Relaxed structures from a DFT study of Mo(NMe2)4 adsorbed on β-Si3N4(0001) with 6.0 NH2 and 6.0 NH per nm²

They can include metastable forms and reference structures, such as a clean host or a free molecule. Learned potentials proposed many of the starting structures, and made any amorphous part.

A slab (C8H69MoN73Si45), relaxed in r2SCAN+rVV10 with the first 60 atoms held:
196
Lattice="13.1581 0 0 -6.5791 11.3953 0 0 0 33" pbc="T T F"
H 10.907 0.976 5
H 6.859 1.361 5
H 1.971 1.461 5
H 4.328 4.775 5
H 0.28 5.159 5
H 8.55 5.26 5
H -2.251 8.573 5
H 6.859 8.957 5
H 1.971 9.058 5
H 4.546 1.866 5.36
H -0.657 2.727 5.36
H 9.268 3.005 5.359
H -2.033 5.664 5.36
H 5.922 6.525 5.36
H 2.689 6.803 5.359
H 4.546 9.463 5.36
H -0.657 10.323 5.36
H -3.89 10.602 5.359
N 8.772 0 6.197
Si 10.487 0.212 6.197
Si 7.731 1.379 6.197
Si 1.52 2.207 6.197
N -0.203 2.392 6.197
N 4.609 2.426 6.197
N 8.752 2.779 6.197
N 2.193 3.798 6.197
Si 3.908 4.011 6.197
Si 1.152 5.177 6.197
Si 8.099 6.006 6.197
N -1.97 6.225 6.197
N 6.376 6.191 6.197
N 2.173 6.577 6.197
N -4.386 7.597 6.197
Si -2.672 7.809 6.197
Si 7.731 8.975 6.197
Si 1.52 9.804 6.197
N -0.203 9.989 6.197
N 4.609 10.023 6.197
N -4.406 10.375 6.197
N 4.386 0 7.649
N 10.985 1.02 7.649
N 1.97 1.372 7.649
N 6.782 1.406 7.649
Si 5.059 1.591 7.649
Si -1.152 2.42 7.649
Si 9.251 3.586 7.649
N -2.193 3.799 7.649
N 4.406 4.818 7.649
N 0.203 5.205 7.649
N 8.549 5.171 7.649
Si -1.52 5.389 7.649
Si 5.427 6.218 7.649
Si 2.672 7.384 7.649
N 4.386 7.597 7.649
N -2.173 8.617 7.649
N 1.97 8.969 7.649
N 6.782 9.003 7.649
Si 5.059 9.188 7.649
Si -1.152 10.017 7.649
Si -3.908 11.183 7.649
N 8.772 -0.001 9.132
Si 10.493 0.201 9.102
Si 7.738 1.39 9.102
Si 1.506 2.208 9.102
N -0.219 2.392 9.095
N 4.617 2.413 9.095
N 8.76 2.792 9.095
N 2.193 3.799 9.131
Si 3.914 3.998 9.102
Si 1.159 5.189 9.102
Si 8.085 6.007 9.102
N -1.962 6.211 9.095
N 6.359 6.191 9.096
N 2.181 6.59 9.095
N -4.386 7.597 9.13
Si -2.665 7.797 9.101
Si 7.738 8.987 9.101
Si 1.506 9.804 9.102
N -0.219 9.988 9.095
N 4.616 10.01 9.095
N -4.399 10.388 9.094
N 10.989 1.005 10.554
N 1.954 1.375 10.554
N 6.795 1.419 10.556
Si 5.076 1.585 10.555
Si -1.163 2.409 10.556
Si 9.246 3.602 10.556
N 4.412 4.8 10.556
N 0.215 5.218 10.556
N 8.53 5.175 10.556
Si -1.505 5.387 10.558
Si 5.415 6.207 10.557
Si 2.666 7.399 10.557
N -2.167 8.6 10.555
N 1.95 8.972 10.558
N 6.793 9.016 10.554
Si 5.074 9.186 10.557
Si -1.162 10.005 10.557
Si -3.912 11.197 10.555
N -2.192 11.394 10.648
N -2.193 3.8 10.65
N 4.385 7.598 10.653
N -0.156 2.417 11.936
N 4.564 2.448 11.938
N 8.751 2.728 11.938
N 6.419 6.216 11.941
N -2.017 6.254 11.941
N 2.179 6.513 11.938
N -0.157 10.02 11.942
N 4.564 10.055 11.94
N -4.407 10.322 11.935
Si 10.476 0.233 12.019
Si 7.723 1.365 12.02
Si 1.538 2.204 12.018
Si 3.899 4.02 12.017
Si 1.144 5.153 12.017
Si 8.114 6.006 12.019
Si -2.687 7.826 12.016
Si 7.723 8.96 12.016
Si 1.539 9.808 12.021
N 8.772 0.002 12.186
N 2.195 3.793 12.181
N 8.769 7.595 12.178
H 4.147 1.815 12.62
H 9.51 2.681 12.618
H -0.494 3.094 12.62
H -2.441 5.621 12.619
H 2.945 6.45 12.608
H 6.082 6.897 12.621
H 4.131 9.421 12.611
H -3.65 10.273 12.618
H -0.492 10.711 12.613
N 10.91 1.147 13.419
N 6.723 1.294 13.428
N 2.099 1.373 13.427
N 4.338 4.92 13.426
N 0.141 5.075 13.422
N 8.677 5.177 13.428
N -2.261 8.747 13.414
N 6.723 8.89 13.423
N 2.112 8.957 13.408
H -0.535 5.815 13.549
H 1.839 7.988 13.493
H -1.284 8.973 13.534
H 1.787 0.422 13.562
H 11.889 1.347 13.566
H 6.055 2.039 13.566
H 8.367 4.226 13.565
H 5.317 5.127 13.563
H 6.058 9.637 13.559
H 10.46 0.849 14.273
H 7.217 1.074 14.282
H 2.034 1.909 14.281
H 3.905 4.596 14.28
H 0.641 4.885 14.279
H 8.616 5.715 14.281
H -2.667 8.412 14.277
H 7.215 8.672 14.278
H 2.048 9.431 14.299
H 4.133 7.644 14.637
H 0.022 7.705 14.879
H 4.263 10.036 14.956
H 0.036 10.16 15.138
C 4.258 7.498 15.716
H 5.329 7.318 15.898
H 3.709 6.601 16.012
C -0.039 7.625 15.972
C 4.414 9.872 16.032
H -1.106 7.555 16.234
H 5.501 9.845 16.204
C -0.012 10.012 16.228
H 0.445 6.694 16.277
N 3.786 8.642 16.483
H -1.075 10.052 16.505
N 0.586 8.753 16.642
H 4.007 10.725 16.581
H 0.497 10.847 16.715
Mo 2.24 8.574 17.649
H 4.315 6.658 18.57
N 2.23 6.861 18.561
H 3.428 5.129 18.706
H 0.916 5.236 18.874
H 0.154 6.837 18.855
C 3.436 6.186 19.01
N 2.354 10.005 18.954
H 4.449 10.004 19.035
C 1.042 6.287 19.171
H 0.281 10.149 19.227
H 10.272 0.115 19.587
C 3.599 10.415 19.583
H 7.766 0.199 19.709
C 1.203 10.495 19.695
H 3.539 6.207 20.105
H 1.092 6.309 20.27
H 3.663 10.079 20.628
H 1.212 10.157 20.741

A slab (C8H69MoN73Si45), relaxed in r2SCAN+rVV10 with the first 60 atoms held:
196
Lattice="13.1581 0 0 -6.5791 11.3953 0 0 0 33" pbc="T T F"
H 10.907 0.976 5
H 6.859 1.361 5
H 1.971 1.461 5
H 4.328 4.775 5
H 0.28 5.159 5
H 8.55 5.26 5
H -2.251 8.573 5
H 6.859 8.957 5
H 1.971 9.058 5
H 4.546 1.866 5.36
H -0.657 2.727 5.36
H 9.268 3.005 5.359
H -2.033 5.664 5.36
H 5.922 6.525 5.36
H 2.689 6.803 5.359
H 4.546 9.463 5.36
H -0.657 10.323 5.36
H -3.89 10.602 5.359
N 8.772 0 6.197
Si 10.487 0.212 6.197
Si 7.731 1.379 6.197
Si 1.52 2.207 6.197
N -0.203 2.392 6.197
N 4.609 2.426 6.197
N 8.752 2.779 6.197
N 2.193 3.798 6.197
Si 3.908 4.011 6.197
Si 1.152 5.177 6.197
Si 8.099 6.006 6.197
N -1.97 6.225 6.197
N 6.376 6.191 6.197
N 2.173 6.577 6.197
N -4.386 7.597 6.197
Si -2.672 7.809 6.197
Si 7.731 8.975 6.197
Si 1.52 9.804 6.197
N -0.203 9.989 6.197
N 4.609 10.023 6.197
N -4.406 10.375 6.197
N 4.386 0 7.649
N 10.985 1.02 7.649
N 1.97 1.372 7.649
N 6.782 1.406 7.649
Si 5.059 1.591 7.649
Si -1.152 2.42 7.649
Si 9.251 3.586 7.649
N -2.193 3.799 7.649
N 4.406 4.818 7.649
N 0.203 5.205 7.649
N 8.549 5.171 7.649
Si -1.52 5.389 7.649
Si 5.427 6.218 7.649
Si 2.672 7.384 7.649
N 4.386 7.597 7.649
N -2.173 8.617 7.649
N 1.97 8.969 7.649
N 6.782 9.003 7.649
Si 5.059 9.188 7.649
Si -1.152 10.017 7.649
Si -3.908 11.183 7.649
N 8.773 0 9.134
Si 10.494 0.201 9.105
Si 7.738 1.39 9.103
Si 1.505 2.208 9.101
N -0.22 2.391 9.095
N 4.618 2.414 9.094
N 8.761 2.792 9.095
N 2.193 3.799 9.131
Si 3.914 3.999 9.102
Si 1.159 5.189 9.102
Si 8.085 6.006 9.102
N -1.962 6.211 9.095
N 6.36 6.191 9.094
N 2.181 6.59 9.094
N -4.386 7.597 9.132
Si -2.665 7.798 9.102
Si 7.737 8.987 9.103
Si 1.505 9.805 9.103
N -0.219 9.989 9.095
N 4.617 10.01 9.095
N -4.399 10.389 9.094
N 4.385 0.001 10.646
N 10.992 1 10.563
N 1.952 1.376 10.553
N 6.796 1.421 10.558
Si 5.076 1.587 10.555
Si -1.163 2.407 10.558
Si 9.247 3.601 10.557
N -2.192 3.798 10.65
N 4.412 4.802 10.555
N 0.216 5.219 10.556
N 8.531 5.174 10.556
Si -1.504 5.386 10.557
Si 5.416 6.208 10.555
Si 2.667 7.4 10.555
N 4.385 7.597 10.647
N -2.167 8.6 10.557
N 1.948 8.971 10.557
N 6.794 9.018 10.558
Si 5.073 9.185 10.558
Si -1.164 10.007 10.556
Si -3.912 11.199 10.555
N -0.151 2.429 11.937
N 4.558 2.452 11.934
N 8.76 2.72 11.939
N 6.421 6.222 11.937
N -2.018 6.251 11.939
N 2.181 6.516 11.934
N -0.161 10.024 11.938
N 4.553 10.043 11.941
N -4.403 10.322 11.936
Si 10.474 0.225 12.03
Si 7.723 1.363 12.023
Si 1.543 2.209 12.015
Si 3.9 4.026 12.018
Si 1.146 5.159 12.018
Si 8.116 6.01 12.016
Si -2.682 7.825 12.02
Si 7.724 8.962 12.02
Si 1.532 9.803 12.021
N 2.196 3.798 12.184
N -4.386 7.598 12.184
N 2.189 11.392 12.197
H 4.134 1.818 12.612
H 9.519 2.669 12.618
H -0.48 3.123 12.61
H -2.438 5.618 12.619
H 2.942 6.466 12.612
H 6.081 6.898 12.62
H 4.132 9.405 12.617
H -3.648 10.28 12.62
H -0.499 10.703 12.619
N 10.941 1.133 13.422
N 6.709 1.314 13.422
N 2.117 1.375 13.414
N 4.341 4.926 13.427
N 0.143 5.09 13.426
N 8.678 5.175 13.42
N -2.242 8.726 13.428
N 2.079 8.94 13.415
N 6.723 8.899 13.43
H 11.917 1.394 13.459
H 6.03 2.056 13.515
H 1.778 7.978 13.491
H 1.797 0.428 13.562
H 8.37 4.222 13.551
H 5.321 5.132 13.56
H -0.525 5.837 13.557
H -1.262 8.935 13.561
H 6.06 9.652 13.556
H 10.621 0.796 14.323
H 7.201 1.155 14.29
H 2.074 1.917 14.265
H 3.91 4.603 14.281
H 0.641 4.884 14.282
H 8.617 5.706 14.277
H -2.671 8.401 14.284
H 7.221 8.7 14.286
H 1.963 9.43 14.291
H 4.246 9.946 15.113
H 2.106 11.316 15.051
H 9.954 2.844 15.336
H -0.272 1.066 15.518
H 10.463 4.46 15.846
H 0.623 2.541 15.941
H 8.773 3.965 16.042
C 8.815 0.006 16.141
C 9.813 3.61 16.101
C 4.306 10.179 16.186
H 1.297 0.946 16.333
C 0.362 1.524 16.28
N 10.226 0.046 16.488
H 8.323 0.926 16.466
H 5.361 10.234 16.465
H 1.715 10.549 16.605
H 3.846 9.335 16.722
N 10.093 3.08 17.425
N -0.313 1.532 17.563
Mo 10.92 1.358 17.747
H -2.506 4.964 18.233
H 0.823 3.15 18.347
C 9.989 4.112 18.443
H 8.963 4.504 18.497
C 0.521 2.121 18.597
H 1.442 1.538 18.739
H 10.248 3.704 19.422
N 10.508 0.766 19.545
H -0.016 2.143 19.547
H 8.622 1.679 19.594
H 5.674 11.02 19.753
H 8.644 0.026 20.249
C 9.212 0.965 20.172
H 4.204 10.203 20.327
C 4.719 11.172 20.259
H 9.325 1.362 21.191
H 11.504 0.109 21.287

A slab (C8H69MoN73Si45), relaxed in r2SCAN+rVV10 with the first 60 atoms held:
196
Lattice="13.1581 0 0 -6.5791 11.3953 0 0 0 33" pbc="T T F"
H 10.907 0.976 5
H 6.859 1.361 5
H 1.971 1.461 5
H 4.328 4.775 5
H 0.28 5.159 5
H 8.55 5.26 5
H -2.251 8.573 5
H 6.859 8.957 5
H 1.971 9.058 5
H 4.546 1.866 5.36
H -0.657 2.727 5.36
H 9.268 3.005 5.359
H -2.033 5.664 5.36
H 5.922 6.525 5.36
H 2.689 6.803 5.359
H 4.546 9.463 5.36
H -0.657 10.323 5.36
H -3.89 10.602 5.359
N 8.772 0 6.197
Si 10.487 0.212 6.197
Si 7.731 1.379 6.197
Si 1.52 2.207 6.197
N -0.203 2.392 6.197
N 4.609 2.426 6.197
N 8.752 2.779 6.197
N 2.193 3.798 6.197
Si 3.908 4.011 6.197
Si 1.152 5.177 6.197
Si 8.099 6.006 6.197
N -1.97 6.225 6.197
N 6.376 6.191 6.197
N 2.173 6.577 6.197
N -4.386 7.597 6.197
Si -2.672 7.809 6.197
Si 7.731 8.975 6.197
Si 1.52 9.804 6.197
N -0.203 9.989 6.197
N 4.609 10.023 6.197
N -4.406 10.375 6.197
N 4.386 0 7.649
N 10.985 1.02 7.649
N 1.97 1.372 7.649
N 6.782 1.406 7.649
Si 5.059 1.591 7.649
Si -1.152 2.42 7.649
Si 9.251 3.586 7.649
N -2.193 3.799 7.649
N 4.406 4.818 7.649
N 0.203 5.205 7.649
N 8.549 5.171 7.649
Si -1.52 5.389 7.649
Si 5.427 6.218 7.649
Si 2.672 7.384 7.649
N 4.386 7.597 7.649
N -2.173 8.617 7.649
N 1.97 8.969 7.649
N 6.782 9.003 7.649
Si 5.059 9.188 7.649
Si -1.152 10.017 7.649
Si -3.908 11.183 7.649
N 8.772 0 9.132
Si 10.494 0.2 9.103
Si 7.738 1.391 9.102
Si 1.506 2.208 9.102
N -0.219 2.392 9.095
N 4.617 2.414 9.095
N 8.76 2.792 9.094
N 2.193 3.799 9.132
Si 3.914 3.999 9.102
Si 1.159 5.189 9.102
Si 8.085 6.006 9.102
N -1.962 6.212 9.095
N 6.36 6.19 9.095
N 2.182 6.59 9.095
N -4.386 7.597 9.134
Si -2.665 7.797 9.102
Si 7.737 8.988 9.104
Si 1.505 9.805 9.101
N -0.219 9.989 9.094
N 4.619 10.01 9.095
N -4.399 10.389 9.095
N 4.384 0.001 10.648
N 10.991 1.002 10.558
N 1.951 1.376 10.556
N 6.794 1.421 10.556
Si 5.074 1.588 10.556
Si -1.163 2.409 10.557
Si 9.247 3.601 10.555
N -2.192 3.799 10.649
N 4.412 4.801 10.557
N 0.216 5.22 10.557
N 8.531 5.174 10.556
Si -1.504 5.387 10.557
Si 5.418 6.206 10.558
Si 2.668 7.4 10.556
N -2.169 8.6 10.557
N 1.952 8.972 10.554
N 6.797 9.018 10.561
Si 5.076 9.183 10.557
Si -1.166 10.007 10.554
Si -3.914 11.198 10.558
N 4.388 7.596 10.65
N -0.157 2.42 11.94
N 4.562 2.453 11.939
N 8.758 2.719 11.934
N 6.425 6.219 11.941
N -2.017 6.252 11.939
N 2.175 6.524 11.938
N -0.158 10.024 11.933
N 4.552 10.047 11.936
N -4.404 10.32 11.942
Si 10.474 0.227 12.02
Si 7.722 1.362 12.019
Si 1.538 2.212 12.016
Si 3.897 4.026 12.019
Si 1.144 5.163 12.02
Si 8.121 6.004 12.022
Si -2.679 7.826 12.023
Si 7.723 8.959 12.029
Si 1.535 9.806 12.015
N 8.771 -0.001 12.186
N 2.193 3.801 12.182
N -4.385 7.596 12.199
H 4.142 1.82 12.62
H 9.515 2.673 12.615
H -0.496 3.098 12.622
H -2.437 5.617 12.618
H 2.93 6.481 12.622
H 6.087 6.908 12.613
H 4.129 9.414 12.614
H -3.644 10.276 12.621
H -0.496 10.704 12.614
N 10.921 1.126 13.429
N 6.723 1.296 13.428
N 2.108 1.38 13.42
N 4.34 4.928 13.428
N 0.144 5.094 13.428
N 8.69 5.151 13.411
N -2.224 8.735 13.419
N 6.7 8.904 13.417
N 2.086 8.969 13.422
H 1.798 0.428 13.549
H 8.384 4.196 13.526
H 1.768 8.018 13.548
H -1.242 8.947 13.531
H 6.018 9.645 13.506
H 11.902 1.327 13.558
H 6.054 2.042 13.56
H 5.323 5.126 13.552
H -0.526 5.838 13.561
H 10.495 0.796 14.284
H 7.219 1.085 14.282
H 2.03 1.911 14.276
H 3.92 4.594 14.285
H 0.64 4.883 14.283
H 8.65 5.661 14.281
H -2.64 8.43 14.287
H 7.109 8.666 14.311
H 2.006 9.503 14.275
H 6.553 6.425 15.047
H -4.351 7.588 15.122
H 4.712 8.811 15.397
H -5.488 10.581 15.486
H 3.67 10.19 15.805
H 0.438 0.766 15.959
C 6.533 6.557 16.138
H 3.124 8.534 16.12
C 4.004 9.192 16.135
C 8.656 7.682 16.209
H 2.139 0.374 16.277
C -5.458 11.351 16.26
H 5.487 6.619 16.444
N 7.24 7.77 16.524
H -3.986 8.586 16.542
H 6.979 5.658 16.589
H 9.135 6.811 16.682
N 4.599 9.227 17.458
N -5.81 10.791 17.552
Mo 6.503 9.059 17.778
H 3.321 10.763 18.184
H 0.058 1.236 18.343
C 3.67 9.752 18.444
H 2.779 9.112 18.523
C 0.753 0.417 18.585
H 1.75 0.864 18.71
H 4.146 9.793 19.425
H -6.125 11.377 19.54
N 6.805 8.426 19.585
H 5.049 7.285 19.67
H -4.474 9.337 19.761
C 5.976 7.422 20.23
H 6.486 6.45 20.301
C 8.066 8.605 20.284
H 8.632 7.665 20.361
H 5.715 7.728 21.253
H 7.9 8.969 21.308

A slab (C8H69MoN73Si45), relaxed in r2SCAN+rVV10 with the first 60 atoms held:
196
Lattice="13.1581 0 0 -6.5791 11.3953 0 0 0 33" pbc="T T F"
H 10.907 0.976 5
H 6.859 1.361 5
H 1.971 1.461 5
H 4.328 4.775 5
H 0.28 5.159 5
H 8.55 5.26 5
H -2.251 8.573 5
H 6.859 8.957 5
H 1.971 9.058 5
H 4.546 1.866 5.36
H -0.657 2.727 5.36
H 9.268 3.005 5.359
H -2.033 5.664 5.36
H 5.922 6.525 5.36
H 2.689 6.803 5.359
H 4.546 9.463 5.36
H -0.657 10.323 5.36
H -3.89 10.602 5.359
N 8.772 0 6.197
Si 10.487 0.212 6.197
Si 7.731 1.379 6.197
Si 1.52 2.207 6.197
N -0.203 2.392 6.197
N 4.609 2.426 6.197
N 8.752 2.779 6.197
N 2.193 3.798 6.197
Si 3.908 4.011 6.197
Si 1.152 5.177 6.197
Si 8.099 6.006 6.197
N -1.97 6.225 6.197
N 6.376 6.191 6.197
N 2.173 6.577 6.197
N -4.386 7.597 6.197
Si -2.672 7.809 6.197
Si 7.731 8.975 6.197
Si 1.52 9.804 6.197
N -0.203 9.989 6.197
N 4.609 10.023 6.197
N -4.406 10.375 6.197
N 4.386 0 7.649
N 10.985 1.02 7.649
N 1.97 1.372 7.649
N 6.782 1.406 7.649
Si 5.059 1.591 7.649
Si -1.152 2.42 7.649
Si 9.251 3.586 7.649
N -2.193 3.799 7.649
N 4.406 4.818 7.649
N 0.203 5.205 7.649
N 8.549 5.171 7.649
Si -1.52 5.389 7.649
Si 5.427 6.218 7.649
Si 2.672 7.384 7.649
N 4.386 7.597 7.649
N -2.173 8.617 7.649
N 1.97 8.969 7.649
N 6.782 9.003 7.649
Si 5.059 9.188 7.649
Si -1.152 10.017 7.649
Si -3.908 11.183 7.649
N 8.772 0 9.131
Si 10.493 0.2 9.102
Si 7.738 1.39 9.102
Si 1.505 2.207 9.102
N -0.219 2.392 9.095
N 4.618 2.413 9.095
N 8.76 2.792 9.094
N 2.193 3.798 9.132
Si 3.914 3.999 9.102
Si 1.159 5.188 9.102
Si 8.085 6.006 9.102
N -1.962 6.211 9.094
N 6.36 6.19 9.095
N 2.181 6.59 9.094
N -4.386 7.597 9.132
Si -2.664 7.797 9.102
Si 7.739 8.987 9.102
Si 1.506 9.805 9.102
N -0.219 9.989 9.095
N 4.617 10.01 9.095
N -4.398 10.389 9.095
N 10.991 1.002 10.557
N 1.948 1.376 10.557
N 6.796 1.42 10.557
Si 5.076 1.589 10.558
Si -1.163 2.408 10.556
Si 9.246 3.601 10.556
N -2.194 3.798 10.647
N 4.41 4.802 10.556
N 0.216 5.218 10.555
N 8.53 5.173 10.557
Si -1.504 5.384 10.555
Si 5.416 6.207 10.557
Si 2.667 7.4 10.556
N 4.386 7.596 10.649
N -2.167 8.599 10.557
N 1.953 8.973 10.556
N 6.795 9.015 10.556
Si 5.075 9.183 10.556
Si -1.163 10.006 10.557
Si -3.912 11.2 10.556
N 4.386 0.002 10.652
N -0.159 2.423 11.939
N 4.563 2.456 11.94
N 8.756 2.723 11.938
N -2.019 6.248 11.936
N 6.421 6.217 11.939
N 2.173 6.524 11.937
N -0.156 10.017 11.939
N 4.565 10.048 11.939
N -4.397 10.31 11.933
Si 10.48 0.226 12.02
Si 7.728 1.36 12.018
Si 1.534 2.212 12.023
Si 3.895 4.03 12.021
Si 1.142 5.163 12.02
Si 8.116 6.004 12.021
Si -2.682 7.82 12.017
Si 7.724 8.954 12.018
Si 1.539 9.804 12.02
N 2.191 3.8 12.189
N 8.773 7.593 12.185
N 2.196 11.393 12.183
H 4.124 1.819 12.606
H 9.513 2.679 12.62
H -0.502 3.096 12.623
H -2.432 5.614 12.62
H 2.93 6.479 12.619
H 6.08 6.889 12.624
H 4.152 9.415 12.624
H -3.631 10.248 12.604
H -0.493 10.697 12.62
N 10.92 1.125 13.43
N 6.723 1.29 13.423
N 2.099 1.353 13.4
N 4.329 4.939 13.426
N 0.137 5.1 13.423
N 8.676 5.172 13.429
N -2.239 8.721 13.426
N 6.727 8.893 13.429
N 2.099 8.973 13.428
H 1.839 0.382 13.486
H 6.058 2.042 13.544
H 11.9 1.325 13.57
H 8.364 4.221 13.562
H 5.307 5.137 13.577
H -0.527 5.849 13.555
H 1.786 8.022 13.563
H -1.258 8.927 13.556
H 6.067 9.647 13.561
H 10.487 0.795 14.282
H 7.215 1.092 14.283
H 2.154 1.812 14.298
H 3.872 4.641 14.276
H 0.626 4.881 14.278
H 8.61 5.707 14.283
H -2.666 8.396 14.282
H 7.234 8.698 14.282
H 2.037 9.509 14.282
H -2.619 11.374 14.706
H 4.456 2.397 14.996
H 0.574 0.228 15.479
H 1.629 3.454 15.748
C -2.777 11.291 15.788
H -3.557 10.546 15.964
C 4.392 2.204 16.076
H 12.139 0.48 16.223
H 6.276 10.257 16.195
H -1.836 10.925 16.228
C 6.51 11.326 16.31
N 3.402 1.176 16.355
H 5.399 1.912 16.413
H 0.105 4.047 16.441
H 4.119 3.137 16.576
C 1.188 3.953 16.616
H 1.601 4.972 16.668
N 0.589 0.185 17.58
Mo 2.114 1.368 17.795
N 1.488 3.205 17.825
H 11.926 0.343 18.667
H 6.097 10.135 18.686
C 6.313 11.213 18.697
H -0.193 3.947 18.897
C 0.897 3.836 18.994
H 1.313 4.842 19.149
H -3.995 10.29 19.345
N 3.002 0.946 19.466
H 0.226 0.055 19.642
H 3.708 2.89 19.799
H -2.325 10.661 19.829
H 1.107 3.242 19.885
C -3.374 10.976 19.924
H 4.918 1.621 20.093
C 3.852 1.879 20.184
H -3.649 10.874 20.984
H 3.61 1.884 21.257
